Relaxed structures from a DFT study of these cases:
- Ag in place of one Ni atom 0.2 Å below the Al/Ni-terminated NiAl(110) surface
- Ag in place of one Ni atom 2.1 Å below the Al/Ni-terminated NiAl(110) surface
- Ag in place of one Ni atom 4.2 Å below the Al/Ni-terminated NiAl(110) surface

They can include metastable forms, forms that only their symmetry keeps from distorting, and reference structures, such as a clean host or a free molecule. Many lattices were held, and may come from another functional. Learned potentials proposed many of the starting structures, and made any amorphous part.

A slab (1 Ag, 36 Al and 35 Ni atoms), relaxed in rev-vdW-DF2 with the first 24 atoms held:
72
Lattice="8.6358 0 0 -2.8786 8.1419 0 0 0 23.7" pbc="T T F"
Ni 0 0 5.5
Al 6.237 0.678 5.5
Ni 3.838 1.357 5.5
Al 1.439 2.035 5.5
Ni -0.96 2.714 5.5
Al 5.277 3.392 5.5
Ni 2.879 4.071 5.5
Al 0.48 4.75 5.5
Ni -1.919 5.428 5.5
Al 4.318 6.106 5.5
Ni 1.919 6.785 5.5
Al -0.48 7.463 5.5
Al 4.318 0 7.535
Ni 1.919 0.678 7.535
Al -0.48 1.357 7.535
Ni 5.757 2.035 7.535
Al 3.358 2.714 7.535
Ni 0.959 3.392 7.535
Al -1.439 4.071 7.535
Ni 4.798 4.75 7.535
Al 2.399 5.428 7.535
Ni 0 6.106 7.535
Al -2.399 6.785 7.535
Ni 3.838 7.463 7.535
Ni 0 -0.001 9.566
Al 6.238 0.681 9.561
Ni 3.835 1.354 9.561
Al 1.439 2.035 9.574
Ni -0.956 2.717 9.561
Al 5.277 3.39 9.561
Ni 2.879 4.072 9.566
Al 0.479 4.753 9.579
Ni -1.918 5.427 9.562
Al 4.318 6.106 9.557
Ni 1.918 6.786 9.562
Al -0.479 7.459 9.579
Al 4.32 0 11.593
Ni 1.923 0.677 11.617
Al -0.475 1.361 11.601
Ni 5.757 2.036 11.588
Al 3.353 2.711 11.601
Ni 0.956 3.394 11.617
Al 7.194 4.071 11.593
Ni 4.783 4.747 11.581
Al 2.396 5.43 11.597
Al -2.396 6.783 11.597
Ni 3.852 7.466 11.581
Ni 0 6.107 11.656
Al 6.249 0.685 13.607
Ni 3.83 1.337 13.618
Ni -0.951 2.734 13.618
Al 5.266 3.386 13.607
Ni 2.863 4.078 13.62
Ni 6.71 5.419 13.603
Al 4.318 6.106 13.622
Ni 1.926 6.794 13.603
Ni -2.864 8.135 13.62
Al 1.439 2.036 13.659
Al 0.479 4.764 13.687
Al -0.479 7.449 13.687
Ni 5.757 2.035 15.532
Ni 4.84 4.728 15.541
Ni 3.795 7.485 15.541
Ni 1.913 0.677 15.594
Ni 0.966 3.394 15.594
Al 4.353 0.082 15.764
Al 8.15 1.355 15.763
Al 3.364 2.716 15.763
Al 7.162 3.989 15.764
Al 2.504 5.399 15.758
Al 6.132 6.814 15.758
Ag 0 6.106 16.207

A slab (1 Ag, 36 Al and 35 Ni atoms), relaxed in rev-vdW-DF2 with the first 24 atoms held:
72
Lattice="8.6358 0 0 -2.8786 8.1419 0 0 0 23.7" pbc="T T F"
Ni 0 0 5.5
Al 6.237 0.678 5.5
Ni 3.838 1.357 5.5
Al 1.439 2.035 5.5
Ni -0.96 2.714 5.5
Al 5.277 3.392 5.5
Ni 2.879 4.071 5.5
Al 0.48 4.75 5.5
Ni -1.919 5.428 5.5
Al 4.318 6.106 5.5
Ni 1.919 6.785 5.5
Al -0.48 7.463 5.5
Al 4.318 0 7.535
Ni 1.919 0.678 7.535
Al -0.48 1.357 7.535
Ni 5.757 2.035 7.535
Al 3.358 2.714 7.535
Ni 0.959 3.392 7.535
Al -1.439 4.071 7.535
Ni 4.798 4.75 7.535
Al 2.399 5.428 7.535
Ni 0 6.106 7.535
Al -2.399 6.785 7.535
Ni 3.838 7.463 7.535
Ni 3.845 1.337 9.54
Ni 1.913 6.805 9.54
Ni 0.001 0 9.567
Al 6.242 0.68 9.573
Al 1.437 2.035 9.572
Ni 7.672 2.715 9.565
Al 5.279 3.394 9.573
Ni 2.879 4.071 9.567
Al 0.479 4.748 9.573
Ni -1.914 5.427 9.565
Al 4.321 6.108 9.572
Al -0.484 7.462 9.573
Al 3.377 2.666 11.542
Al 2.381 5.476 11.542
Al 4.319 0 11.615
Ni 1.922 0.671 11.617
Al -0.477 1.356 11.603
Ni 5.764 2.031 11.62
Ni 0.962 3.392 11.621
Al -1.438 4.071 11.608
Ni 4.797 4.749 11.621
Ni -0.005 6.111 11.62
Al -2.4 6.786 11.603
Ni 3.837 7.471 11.617
Ni 0.001 -0.001 13.641
Ni 3.841 1.365 13.64
Ni -0.928 2.69 13.641
Ni 6.687 5.451 13.641
Ni 1.917 6.776 13.64
Al 6.232 0.675 13.671
Al 1.398 1.959 13.674
Al 5.379 3.371 13.673
Ag 2.88 4.07 13.706
Al 0.38 4.77 13.673
Al 4.36 6.182 13.673
Al -0.473 7.467 13.671
Ni 1.924 0.676 15.618
Ni 5.763 2.032 15.614
Ni 0.962 3.391 15.619
Ni 4.797 4.751 15.619
Ni -0.005 6.109 15.614
Ni 3.835 7.465 15.618
Al 4.318 0 15.785
Al 8.156 1.352 15.802
Al -1.439 4.071 15.798
Al -2.398 6.79 15.802
Al 3.381 2.66 15.973
Al 2.376 5.482 15.971

A slab (1 Ag, 36 Al and 35 Ni atoms), relaxed in rev-vdW-DF2 with the first 24 atoms held:
72
Lattice="8.6358 0 0 -2.8786 8.1419 0 0 0 23.7" pbc="T T F"
Ni 0 0 5.5
Al 6.237 0.678 5.5
Ni 3.838 1.357 5.5
Al 1.439 2.035 5.5
Ni -0.96 2.714 5.5
Al 5.277 3.392 5.5
Ni 2.879 4.071 5.5
Al 0.48 4.75 5.5
Ni -1.919 5.428 5.5
Al 4.318 6.106 5.5
Ni 1.919 6.785 5.5
Al -0.48 7.463 5.5
Al 4.318 0 7.535
Ni 1.919 0.678 7.535
Al -0.48 1.357 7.535
Ni 5.757 2.035 7.535
Al 3.358 2.714 7.535
Ni 0.959 3.392 7.535
Al -1.439 4.071 7.535
Ni 4.798 4.75 7.535
Al 2.399 5.428 7.535
Ni 0 6.106 7.535
Al -2.399 6.785 7.535
Ni 3.838 7.463 7.535
Al 5.297 3.344 9.518
Al 4.298 6.155 9.518
Ni -0.004 0.011 9.569
Al 6.237 0.678 9.594
Ni 3.842 1.346 9.569
Al 1.443 2.034 9.572
Ni -0.95 2.705 9.573
Ni 2.879 4.071 9.578
Al 0.48 4.749 9.576
Ni -1.919 5.428 9.578
Ni 1.909 6.793 9.573
Al -0.484 7.465 9.572
Al 4.318 0 11.626
Ni 1.919 0.678 11.629
Al 8.155 1.357 11.626
Al 3.326 2.632 11.629
Ni 1.001 3.371 11.629
Al -1.339 4.039 11.626
Al 2.298 5.46 11.626
Ni -0.042 6.127 11.629
Al -2.367 6.866 11.628
Ni 5.765 2.033 11.654
Ag 4.797 4.749 11.657
Ni 3.83 7.466 11.654
Ni -0.003 0.016 13.668
Al 6.237 0.678 13.703
Ni 3.841 1.341 13.669
Al 1.445 2.037 13.684
Ni -0.95 2.704 13.663
Ni 2.881 4.075 13.663
Al 0.479 4.749 13.677
Ni 6.714 5.424 13.662
Ni 1.909 6.795 13.664
Al -0.486 7.461 13.684
Al 5.3 3.331 13.792
Al 4.295 6.168 13.792
Ni 1.919 0.678 15.61
Ni 0.958 3.399 15.61
Ni 4.798 4.749 15.641
Ni 0.001 6.1 15.61
Ni 5.772 1.989 15.687
Ni 3.823 7.51 15.687
Al -0.461 1.366 15.835
Al 3.354 2.712 15.82
Al -1.436 4.07 15.822
Al 2.396 5.429 15.822
Al -2.395 6.786 15.819
Al 1.421 8.133 15.835
